Relaxed surfaces of Ba5Nb4O15 (P-3m1)

Miller indices refer to the conventional cell with roughly a = 5.8 Å, c = 11.8 Å. A slab's termination, or an adsorbate's site, needn't be the most stable one. Unless it was free, the lattice is the bulk crystal's, which may come from another functional.

A (01-13) slab (20 Ba, 16 Nb and 60 O atoms), relaxed in r2SCAN:
96
Lattice="5.8109 0 0 -2.9055 19.1749 0 0 0 28.2103" pbc="T T F"
O 2.847 1.743 7.451
O -0.032 9.41 7.94
Nb 2.879 0.279 8.48
Ba 2.854 13.333 8.534
O 1.532 18.399 8.517
Ba -0.036 6.923 8.6
O -1.59 18.448 8.602
O 2.888 6.584 8.81
O -1.645 15.611 9.083
O 1.448 15.618 9.281
Nb 2.818 16.847 9.267
Ba 2.874 3.907 9.369
O -1.398 11.545 9.448
O -0.02 4.151 9.48
Nb -0.044 10.266 9.518
O 1.317 11.541 9.469
O 2.915 1.144 10.155
O 1.415 8.641 10.246
O 4.339 8.646 10.25
Ba -0.019 1.097 10.424
Nb 2.872 7.417 10.481
Ba -0.035 13.616 10.872
O 2.879 17.513 10.968
O 1.425 5.951 11.056
O 4.358 5.952 11.057
O 2.88 13.424 11.1
Nb -0.028 4.553 11.334
Ba -0.043 17.303 11.43
Ba 2.869 10.766 11.609
O 1.436 3.181 11.686
O 4.342 3.19 11.699
O -0.037 10.697 11.822
Nb 2.881 1.685 12.397
O 1.466 0.478 12.504
O 4.307 0.49 12.516
O -1.493 15.368 12.548
Ba -0.031 7.93 12.56
O 2.881 7.946 12.572
O 1.44 15.375 12.564
Nb 2.875 14.229 12.8
O -0.017 5.141 13.335
O -1.446 12.631 13.339
O 1.386 12.634 13.334
Ba 2.877 5.115 13.379
Nb -0.033 11.321 13.666
Ba 2.874 17.628 13.791
O 2.875 2.419 14.073
O -1.477 9.905 14.111
O 1.428 9.906 14.099
O -0.031 17.392 14.137
Ba -0.031 2.183 14.42
Nb 2.873 8.49 14.545
Ba -0.029 14.696 14.831
O 1.46 7.18 14.871
O 4.291 7.177 14.876
O 2.889 14.67 14.875
Nb -0.03 5.582 15.411
O 4.345 4.436 15.647
O -0.025 11.865 15.638
O 4.307 0.146 15.694
O 1.466 0.158 15.707
O 1.413 4.443 15.662
Ba 2.874 11.881 15.651
Nb -0.024 18.126 15.813
O 2.869 9.114 16.388
O -1.469 16.63 16.524
O 1.436 16.621 16.511
Ba -0.036 9.045 16.602
Ba 2.863 2.508 16.78
Nb 2.877 15.258 16.876
O -0.025 6.387 17.11
O -0.027 2.298 17.242
O -1.481 13.86 17.154
O 1.452 13.859 17.154
Ba 2.871 6.195 17.338
Nb -0.034 12.394 17.729
Ba 2.887 18.714 17.786
O -1.49 11.17 17.964
O 1.433 11.165 17.96
O 0.01 18.667 18.055
O 4.223 8.27 18.741
Nb 2.862 9.545 18.693
O 2.886 15.66 18.731
O 1.507 8.266 18.763
Ba -0.032 15.904 18.841
Nb -0.087 2.964 18.944
O 4.353 4.193 18.93
O 1.261 4.2 19.128
O -0.018 13.227 19.4
O 1.316 1.363 19.608
Ba 2.869 12.888 19.61
Nb 2.879 0.357 19.73
O 4.438 1.412 19.693
Ba -0.051 6.478 19.676
O 2.873 10.401 20.27
O -0.059 18.068 20.76

A (01-12) slab (15 Ba, 12 Nb and 45 O atoms), relaxed in r2SCAN:
72
Lattice="5.8109 0 0 0 15.5259 0 0 0 27.2953" pbc="T T F"
O 2.962 1.663 7.546
O 1.355 14.536 8.037
O 4.497 14.507 8.076
Nb 2.935 15.512 8.194
O 1.505 11.712 8.298
O 4.439 11.681 8.275
Nb 0.052 12.792 8.455
Ba 2.955 9.647 8.948
O 0.037 8.711 9.371
O 2.949 5.969 9.697
Ba 0.037 6.109 9.662
Ba 2.943 3.224 9.814
O 2.924 0.432 10.035
O 0.044 3.362 9.994
Ba 0.031 0.335 10.243
O 0.047 13.148 10.257
Ba 2.952 12.785 10.552
Nb 0.041 9.321 11.131
O 1.486 10.48 11.123
O 4.41 10.486 11.124
O 1.496 7.644 11.503
O 4.395 7.644 11.505
Nb 2.943 6.367 11.559
O 1.488 4.875 11.817
O 4.411 4.874 11.816
Nb 0.037 3.407 11.915
O 1.496 2.062 11.99
O 4.396 2.061 11.986
O 1.511 14.799 12.198
O 4.36 14.796 12.184
Nb 2.936 0.445 12.336
Ba 0.036 12.52 12.901
O 2.944 12.201 13.164
O 0.041 9.406 13.35
Ba 2.944 9.456 13.258
Ba 0.038 6.525 13.648
O 2.947 6.525 13.648
O 0.041 3.643 13.945
Ba 2.944 3.594 14.037
O 2.944 0.848 14.132
Ba 0.036 0.529 14.395
Nb 2.936 12.604 14.959
O 1.511 13.776 15.097
O 4.36 13.779 15.111
O 1.496 10.988 15.306
O 4.396 10.989 15.309
Nb 0.037 9.642 15.38
O 1.488 8.175 15.478
O 4.411 8.175 15.48
Nb 2.943 6.683 15.736
O 1.496 5.405 15.792
O 4.395 5.405 15.791
O 1.486 2.569 16.172
O 4.41 2.564 16.171
Nb 0.041 3.728 16.164
Ba 2.952 0.265 16.743
O 0.047 15.427 17.038
Ba 0.031 12.714 17.052
O 0.044 9.687 17.302
O 2.924 12.617 17.26
Ba 2.943 9.825 17.482
Ba 0.037 6.94 17.633
O 2.949 7.08 17.598
O 0.037 4.338 17.924
Ba 2.955 3.402 18.347
Nb 0.052 0.257 18.84
O 1.505 1.337 18.997
O 4.439 1.368 19.02
Nb 2.935 13.063 19.101
O 4.497 14.068 19.219
O 1.355 14.039 19.259
O 2.962 11.386 19.749
